Relaxed surfaces of HfZr2O (C2/c)

Miller indices refer to the conventional cell with roughly a = 9.8 Å, b = 5.6 Å, c = 6.1 Å, beta = 122.2°. A slab's termination, or an adsorbate's site, needn't be the most stable one. Unless it was free, the lattice is the bulk crystal's, which may come from another functional.

A (021) slab (20 Hf, 20 O and 40 Zr atoms), relaxed in r2SCAN:
80
Lattice="9.7154 0 0 3.1608 11.7701 0 0 0 27.3859" pbc="T T F"
O 5.52 11.14 7.77
Zr 2.272 1.306 8.474
O 12.013 8.817 8.545
O 10.465 2.973 8.582
Zr 3.937 7.208 8.633
Zr 5.61 1.383 8.695
Hf 8.891 1.403 8.719
Zr 7.188 7.222 8.651
Hf 10.449 7.276 8.691
Hf 3.948 10.369 8.843
Zr 7.131 10.467 8.946
Zr 5.599 4.56 8.98
Zr 8.949 4.569 9.004
Zr 10.521 10.436 8.998
Hf 2.352 4.568 9.095
O 7.312 0.661 9.993
O 8.865 6.566 9.992
Zr 0.817 2.721 10.999
Hf 4.069 2.713 11.027
Zr 7.251 2.713 11.005
Zr 2.406 8.57 10.971
Hf 5.603 8.627 10.978
Zr 8.807 8.595 11.003
O 5.648 4.306 11.226
O 7.231 10.194 11.198
Zr 2.478 0.028 11.421
Zr 4.064 5.898 11.438
Hf 7.251 5.861 11.379
Hf 8.861 11.728 11.383
Zr 12.057 11.739 11.444
Zr 10.427 5.895 11.454
O 2.437 2.026 12.451
O 4.008 7.922 12.461
Zr 2.391 4.056 13.446
Zr 5.682 4.056 13.475
Hf 8.897 4.096 13.547
Zr 3.969 9.937 13.467
Zr 7.26 9.95 13.457
Hf 10.474 9.982 13.541
O 10.506 5.651 13.693
O 12.086 11.536 13.693
Hf 0.822 1.321 13.845
Hf 2.398 7.207 13.839
Zr 4.036 1.352 13.929
Zr 7.327 1.366 13.919
Zr 5.614 7.247 13.911
Zr 8.905 7.246 13.94
O 7.288 3.381 14.925
O 8.859 9.277 14.935
Zr 7.231 5.405 15.948
Zr 10.585 5.408 15.932
Zr 12.115 11.334 15.942
Hf 4.045 5.442 16.007
Hf 5.596 11.345 16.003
Zr 8.818 11.275 15.964
O 4.065 1.109 16.188
O 5.648 6.997 16.16
Zr 2.489 2.708 16.383
Hf 5.692 2.676 16.408
Zr 8.89 2.733 16.415
Zr 4.045 8.59 16.381
Hf 7.227 8.59 16.359
Zr 10.479 8.582 16.387
O 2.431 4.737 17.394
O 3.984 10.641 17.393
Hf 8.944 6.735 18.29
Zr 4.165 0.835 18.44
Zr 0.775 0.867 18.388
Zr 2.347 6.734 18.381
Zr 5.697 6.743 18.406
Hf 7.348 0.933 18.543
Hf 10.563 4.026 18.695
Zr 4.108 4.08 18.735
Zr 5.686 9.92 18.691
Hf 12.12 9.9 18.667
O 8.998 2.486 18.841
Zr 7.359 4.094 18.753
O 10.546 8.329 18.804
Zr 9.024 9.997 18.912
O 5.776 0.162 19.616

A (021) slab (10 Hf, 10 O and 20 Zr atoms), relaxed in r2SCAN with the first 16 atoms held:
40
Lattice="6.0935 0 0 -2.5198 9.383 0 0 0 26.3674" pbc="T T F"
O 3.55 6.862 11.436
Zr 3.257 0.1 12.454
Hf 2.401 3.19 12.515
Zr 1.606 6.296 12.461
O 0.479 4.34 12.674
Hf -1.444 5.49 12.834
Zr 5.445 2.384 12.888
Zr -2.3 8.58 12.894
O 3.501 1.819 13.913
Zr 1.558 1.253 14.938
Zr 0.689 4.44 14.932
Hf -0.167 7.53 14.992
O -2.089 8.68 15.152
Hf 4.602 0.448 15.311
Zr 3.746 3.538 15.372
Zr 2.877 6.725 15.365
Zr -0.206 0.779 7.581
O 3.1 5.031 7.553
Zr 4.192 7.038 7.637
Hf 5.013 3.918 7.672
Zr 0.267 9.27 7.946
Zr 1.943 3.135 7.973
Hf 1.122 6.133 8.035
O 0.016 2.545 8.953
Zr 4.155 1.955 9.963
Zr 3.32 5.158 9.969
Hf 2.478 8.259 10.012
O 0.517 9.376 10.189
Hf 1.112 1.151 10.329
Zr 0.274 4.219 10.429
Zr -0.6 7.428 10.421
O 0.919 6.148 16.378
Zr -0.986 5.568 17.369
Zr -1.875 8.845 17.421
Hf -0.27 2.493 17.523
Zr 1.153 7.993 17.649
Hf 2.034 4.816 17.658
Zr 2.679 1.807 17.844
O 3.933 3.703 17.799
O 0.863 1.173 18.608

A (001) slab (12 Hf, 12 O and 24 Zr atoms), relaxed in r2SCAN:
48
Lattice="5.6466 0 0 0 9.7154 0 0 0 30.4907" pbc="T T F"
O 1.42 5.614 7.809
Zr 2.413 7.196 8.718
Zr 2.316 0.828 8.79
Hf 2.269 4.051 8.827
Zr 5.249 5.742 8.794
Zr 5.159 2.389 8.891
Hf 5.219 8.942 8.957
O 1.43 2.431 10.121
O 4.225 7.285 10.104
Zr 3.294 2.454 11.344
Hf 3.344 5.673 11.338
Zr 3.254 8.877 11.338
Hf 0.543 0.831 11.368
Zr 0.446 4.025 11.361
Zr 0.467 7.305 11.363
O 4.232 4.052 12.654
O 1.404 8.933 12.662
Zr 2.363 4.105 13.943
Zr 2.367 0.808 13.977
Hf 5.118 2.463 13.977
Zr 5.19 5.66 13.954
Hf 2.304 7.321 13.957
Zr 5.189 8.968 13.967
O 1.413 5.706 15.233
O 4.234 0.849 15.257
Zr 0.456 0.894 16.537
Zr 3.283 2.45 16.548
Hf 0.529 4.092 16.514
Zr 3.28 5.746 16.514
Zr 0.457 7.302 16.524
Hf 3.343 8.949 16.534
O 1.414 2.502 17.837
O 4.242 7.337 17.829
Zr 5.201 2.53 19.13
Zr 2.352 4.101 19.147
Hf 5.103 5.724 19.122
Zr 5.179 8.966 19.128
Hf 2.302 0.881 19.152
Zr 2.392 7.393 19.153
O 4.216 4.124 20.37
O 1.422 8.985 20.387
Hf 0.427 7.328 21.534
Zr 0.487 4.165 21.599
Zr 0.397 0.813 21.696
Hf 3.378 2.504 21.664
Zr 3.331 5.727 21.701
Zr 3.233 9.074 21.773
O 4.226 0.94 22.682

A (33-1) slab (14 Hf, 14 O and 28 Zr atoms), relaxed in r2SCAN:
56
Lattice="5.6186 0 0 -0.1007 15.4909 0 0 0 24.8566" pbc="T T F"
Zr 2.402 1.304 7.648
O 4.09 12.874 7.584
Zr 0.301 3.897 7.71
O 4.207 5.182 7.658
Zr 2.513 6.417 7.653
Zr 0.31 9.095 7.671
Hf 2.418 11.595 7.724
Hf 0.099 14.14 7.685
O 1.25 -0.001 9.063
Hf 5.209 6.483 9.088
O 1.456 7.752 9.067
Zr 3.021 14.201 9.086
Zr 5.02 1.287 9.212
Zr 3.235 3.867 9.172
Hf 3.304 9.019 9.238
Zr 5.078 11.602 9.188
Hf 2.242 1.277 10.746
O 4.104 2.564 10.824
Zr 2.288 6.402 10.773
Zr 0.457 9.017 10.772
O 4.194 10.306 10.833
Zr 0.323 14.155 10.786
Hf 0.329 3.84 10.869
Zr 2.331 11.586 10.859
Zr 5.004 1.269 12.422
Zr 3.159 3.823 12.423
O 1.338 5.142 12.428
Zr 5.136 6.461 12.434
Zr 3.291 9.015 12.435
Hf 5.113 11.565 12.419
O 1.288 12.888 12.428
Hf 3.081 14.21 12.437
Hf 2.347 6.444 13.987
O 4.192 7.72 14.033
Zr 0.245 14.189 13.997
O 4 15.469 14.024
Zr 2.219 1.267 14.085
Zr 0.389 3.882 14.083
Hf 0.435 9.007 14.111
Zr 2.253 11.62 14.071
Hf 4.991 1.265 15.619
Zr 3.275 8.997 15.645
Zr 5.06 6.417 15.684
Zr 3.116 14.173 15.668
O 1.221 2.532 15.789
Hf 3.087 3.801 15.768
O 1.426 10.285 15.793
Zr 5.173 11.574 15.77
Zr 2.375 6.387 17.146
Hf 0.158 14.18 17.133
Zr 2.367 1.189 17.185
Zr 0.164 3.867 17.204
O 4.089 5.102 17.198
Zr 0.275 8.98 17.208
Hf 2.477 11.636 17.171
O 4.105 12.901 17.272

A (30-1) slab (14 Hf, 14 O and 28 Zr atoms), relaxed in r2SCAN:
56
Lattice="5.6466 0 0 0 15.4912 0 0 0 24.7799" pbc="T T F"
O 1.42 2.548 7.626
Zr 5.404 3.818 7.623
O 1.404 10.294 7.626
Zr 3.066 11.564 7.623
Zr 3.167 1.293 7.683
Hf 3.224 6.545 7.689
Zr 5.303 9.038 7.683
Hf 5.246 14.29 7.689
Zr 2.47 3.907 9.043
O 4.353 5.189 9.024
Zr 0.353 11.652 9.043
O 4.117 12.934 9.024
Hf 0.498 1.309 9.173
Zr 0.579 6.459 9.191
Hf 2.325 9.055 9.173
Zr 2.245 14.204 9.191
Hf 5.176 3.857 10.745
Zr 3.358 6.47 10.742
Hf 3.294 11.603 10.745
Zr 5.111 14.215 10.742
O 1.357 0.015 10.808
Zr 3.233 1.285 10.834
O 1.466 7.761 10.808
Zr 5.237 9.031 10.834
Zr 0.429 1.304 12.398
O 4.235 2.612 12.39
Zr 2.394 3.92 12.382
Hf 0.58 6.485 12.39
Zr 2.394 9.05 12.398
O 4.235 10.358 12.39
Zr 0.429 11.666 12.382
Hf 2.244 14.231 12.39
Zr 5.237 3.94 13.945
Zr 3.233 11.685 13.945
Hf 3.294 1.368 14.035
O 1.466 5.209 13.972
Zr 3.358 6.501 14.038
Hf 5.176 9.113 14.035
O 1.357 12.955 13.972
Zr 5.111 14.246 14.038
Hf 2.325 3.915 15.607
Zr 0.579 6.511 15.589
Hf 0.498 11.661 15.607
Zr 2.245 14.257 15.589
Zr 0.353 1.318 15.736
Zr 2.47 9.063 15.736
O 4.117 0.036 15.756
O 4.353 7.782 15.756
Zr 5.303 3.932 17.097
Hf 3.224 6.426 17.09
Zr 3.167 11.678 17.097
Hf 5.246 14.171 17.09
Zr 3.066 1.407 17.157
O 1.404 2.676 17.154
Zr 5.404 9.152 17.157
O 1.42 10.422 17.154

A (11-1) slab (12 Hf, 12 O and 24 Zr atoms), relaxed in r2SCAN:
48
Lattice="6.0935 0 0 0.0964 11.2367 0 0 0 27.4141" pbc="T T F"
Zr 4.705 8.096 7.746
Zr 1.613 8.79 7.759
Zr 2.513 6.125 8.937
Zr 2.43 0.325 9.015
Hf 5.54 5.282 9.017
Hf 5.585 10.717 9.069
O 1.336 4.266 9.344
O 4.365 1.331 9.414
O 4.428 7.025 9.641
O 1.389 9.818 9.711
Zr 0.29 2.373 9.995
Hf 3.34 3.204 10.042
Hf 3.334 8.87 10.329
Zr 0.297 7.95 10.398
Zr 1.164 5.069 11.554
Zr 4.155 0.498 11.653
Zr 4.118 6.133 11.659
Zr 1.164 10.751 11.743
Hf 1.995 2.348 12.949
Zr 5.032 3.237 12.934
Zr 5.074 8.919 13.099
Hf 2.019 8.019 13.168
O 0.877 4.195 13.606
O 3.9 1.413 13.707
O 3.948 7.032 13.707
O 0.926 9.869 13.809
Hf 5.878 6.044 14.247
Zr 2.823 5.144 14.315
Hf 5.805 0.479 14.465
Zr 2.865 10.826 14.48
Zr 0.64 3.312 15.671
Zr 3.646 2.328 15.761
Zr 3.779 7.93 15.755
Zr 0.639 8.994 15.86
Zr 1.506 6.113 17.016
Hf 4.563 5.194 17.085
Zr 1.417 0.454 17.419
Hf 4.557 10.859 17.372
O 0.414 4.245 17.703
O 3.469 7.039 17.773
O 3.435 1.496 18
O 0.468 9.798 18.07
Hf 2.312 3.346 18.346
Zr 5.37 2.502 18.4
Hf 2.357 8.781 18.397
Zr 5.384 7.938 18.477
Zr 0.191 5.273 19.655
Zr 3.192 5.967 19.668

A (31-3) slab (12 Hf, 12 O and 24 Zr atoms), relaxed in r2SCAN:
48
Lattice="8.253 0 0 -3.7895 8.9987 0 0 0 25.2073" pbc="T T F"
Zr 5.602 0.675 7.66
Hf 4.389 3.752 7.695
O 2.154 4.444 7.704
Zr 2.954 6.582 7.749
O 6.319 4.502 7.929
Hf 0.059 5.196 8.125
Zr 1.517 2.409 8.242
Zr -0.918 8.341 8.27
Zr 6.904 2.911 9.405
Zr 5.579 5.971 9.415
Hf 4.322 8.963 9.46
O 1.939 0.82 9.697
O 6.076 0.828 9.817
Hf 4.008 1.684 10.045
Zr 2.617 4.688 10.043
Zr 1.478 7.738 10.061
Zr 1.165 2.207 11.35
Zr -1.454 8.249 11.314
Hf -0.189 5.308 11.36
O -2.256 6.13 11.629
O 1.858 6.114 11.626
Hf 3.94 6.936 11.938
Zr 6.469 1.026 11.989
Zr 5.233 4.015 11.989
Zr 2.346 4.562 13.218
Zr 1.11 7.55 13.219
Hf 3.639 1.641 13.269
O 1.582 2.446 13.579
O 5.721 2.463 13.582
Hf -0.485 3.268 13.847
Zr 0.78 0.327 13.894
Zr -1.84 6.369 13.857
Zr 6.101 0.838 15.146
Zr 4.962 3.888 15.164
Hf 3.571 6.893 15.162
O 1.503 7.749 15.39
O -2.613 7.757 15.511
Hf -0.533 8.612 15.747
Zr 2 2.605 15.792
Zr 0.675 5.666 15.802
Zr 0.244 0.236 16.937
Zr -2.191 6.167 16.965
Hf -0.733 3.381 17.083
O 1.26 4.075 17.279
Zr 4.625 1.995 17.458
O 5.425 4.132 17.503
Hf 3.19 4.825 17.513
Zr 1.977 7.902 17.547

A (31-1) slab (16 Hf, 16 O and 32 Zr atoms), relaxed in r2SCAN:
64
Lattice="8.3239 0 0 -1.3314 12.1141 0 0 0 26.2367" pbc="T T F"
O 8.28 0.146 7.75
O 2.954 11.859 7.69
Zr 4.928 12.078 8.373
Zr -0.073 8.039 8.504
Zr 0.456 1.973 8.551
Hf 3.034 4.083 8.552
Zr 5.543 6.018 8.596
Hf 2.417 10.142 8.582
Zr 3.468 1.056 9.22
Hf -0.583 11.03 9.222
Zr 2.728 7.064 9.385
Zr 5.918 3.02 9.462
Hf 0.146 5.087 9.476
Zr 5.282 9.062 9.471
O 7.983 3.045 10.316
O 3.815 3.051 10.309
O -0.956 9.045 10.295
O 3.21 9.087 10.331
Zr 1.746 3.051 11.23
Zr 1.112 9.065 11.232
Hf 7.55 1.054 11.287
Zr 4.274 5.028 11.31
Hf 6.889 7.111 11.311
Zr 3.635 11.101 11.288
Zr 2.089 0.011 12.123
Hf 4.59 2.006 12.135
Zr 6.579 10.135 12.13
Zr 7.196 4.095 12.178
Zr 1.405 6.069 12.221
Hf 3.964 8.04 12.175
O 0.018 0.016 13.087
O 4.159 0.033 13.098
O 3.502 6.073 13.139
O 7.643 6.09 13.149
Zr 6.256 0.036 14.016
Zr 0.465 2.01 14.058
Hf 3.071 4.1 14.101
Zr 5.572 6.095 14.113
Zr -0.249 8.085 14.107
Hf 2.366 10.18 14.062
Zr 3.387 1.078 14.926
Hf 0.111 5.052 14.949
Zr 2.694 7.119 14.949
Hf -0.56 11.109 14.926
Zr 5.915 3.055 15.007
Zr 5.217 9.155 15.005
O -0.322 3.061 15.921
O 3.846 3.054 15.928
O 3.119 9.133 15.906
O 7.285 9.175 15.942
Hf 7.515 1.019 16.761
Zr 1.742 3.086 16.775
Zr 1.047 9.158 16.766
Zr 3.601 11.156 16.852
Zr 4.192 5.05 17.016
Hf 6.912 7.19 17.015
Zr 2.118 0.088 17.641
Hf 4.626 2.023 17.685
Zr 7.205 4.133 17.685
Hf 3.913 8.078 17.655
Zr 6.403 10.181 17.733
Zr 1.401 6.142 17.864
O -0.619 5.959 18.487
O 3.376 6.361 18.546

A (010) slab (16 Hf, 16 O and 32 Zr atoms), relaxed in r2SCAN:
64
Lattice="8.253 0 0 1.3481 12.1571 0 0 0 26.2932" pbc="T T F"
O 3.075 10.451 7.672
O 7.537 10.824 7.672
Hf 1.18 10.637 8.41
Zr 5.619 0.439 8.521
Zr 2.995 2.595 8.505
Zr 6.269 6.523 8.505
Zr 3.645 8.679 8.521
Hf 0.506 4.559 8.675
Zr 6.643 9.575 9.238
Zr 3.969 11.7 9.238
Zr 5.892 3.562 9.438
Zr 3.372 5.556 9.438
Hf 0.171 1.519 9.514
Hf 9.093 7.598 9.514
O 2.26 1.532 10.321
O 6.367 1.509 10.323
O 2.897 7.609 10.323
O 7.004 7.586 10.321
Hf 4.308 1.536 11.21
Hf 4.956 7.582 11.21
Zr 1.812 3.514 11.312
Zr 7.452 5.603 11.312
Zr 2.486 9.619 11.286
Zr 8.126 11.656 11.286
Zr 1.478 0.485 12.167
Zr 7.144 2.566 12.204
Zr 2.12 6.551 12.204
Zr 7.786 8.633 12.167
Hf 5.306 10.637 12.193
Hf 4.632 4.559 12.268
O 3.25 10.644 13.132
O 7.362 10.631 13.132
O 2.562 4.552 13.161
O 6.703 4.565 13.161
Hf 1.18 10.637 14.025
Zr 5.573 0.473 14.089
Zr 2.986 2.554 14.126
Hf 0.506 4.559 14.1
Zr 6.278 6.564 14.126
Zr 3.691 8.645 14.089
Zr 5.938 3.541 15.007
Zr 3.326 5.577 15.007
Zr 6.613 9.593 14.981
Zr 3.999 11.682 14.981
Hf 8.409 1.504 15.083
Hf 0.855 7.614 15.083
O 2.204 1.507 15.972
O 6.349 1.53 15.97
O 2.915 7.588 15.97
O 7.06 7.611 15.972
Hf 4.293 1.52 16.779
Hf 4.971 7.598 16.779
Zr 2.44 9.641 16.855
Zr 8.173 11.634 16.855
Zr 1.842 3.496 17.055
Zr 7.422 5.622 17.055
Hf 5.306 10.637 17.618
Zr 1.469 0.444 17.788
Zr 7.097 2.601 17.773
Zr 2.167 6.517 17.773
Zr 7.795 8.674 17.788
Hf 4.632 4.559 17.883
O 6.528 4.372 18.621
O 2.736 4.746 18.621

A (011) slab (12 Hf, 12 O and 24 Zr atoms), relaxed in r2SCAN:
48
Lattice="8.3239 0 0 3.8252 8.9307 0 0 0 25.2338" pbc="T T F"
Zr 7.796 4.725 7.607
Zr 6.491 1.564 7.669
O 10.003 5.428 7.707
Hf 9.241 7.543 7.811
O 5.824 5.418 7.937
Zr 3.814 6.185 8.067
Zr 0.891 0.313 8.313
Hf 2.328 3.462 8.344
Hf 5.257 3.898 9.346
Zr 3.981 0.967 9.418
Zr 6.547 6.891 9.417
O 1.879 1.841 9.698
O 6.036 1.849 9.828
Zr 8.122 2.709 10.045
Zr 9.457 5.68 10.071
Hf 10.657 8.719 10.129
Hf 1.492 0.271 11.294
Zr 4.013 6.253 11.32
Zr 2.668 3.203 11.392
O 6.1 7.109 11.623
O 10.288 7.09 11.635
Zr 5.605 2.063 11.985
Hf 6.856 5.027 12.038
Zr 8.179 7.939 11.974
Hf 9.786 5.544 13.196
Zr 11.038 8.508 13.249
Zr 8.463 2.632 13.26
O 2.219 3.463 13.611
O 6.355 3.481 13.599
Zr 5.651 7.369 13.842
Hf 3.002 1.369 13.94
Zr 4.306 4.318 13.914
Hf 5.985 1.852 15.104
Zr 7.186 4.892 15.163
Zr 8.52 7.863 15.188
O 10.607 8.723 15.406
O 6.44 8.731 15.536
Zr 0.512 0.673 15.816
Zr 1.772 3.68 15.816
Hf 3.062 6.674 15.888
Zr 3.603 1.327 16.921
Hf 5.991 7.109 16.89
Zr 4.505 4.386 17.167
O 2.495 5.154 17.297
Hf 7.401 3.028 17.423
O 6.639 5.143 17.527
Zr 6.326 0.077 17.565
Zr 8.847 5.846 17.627
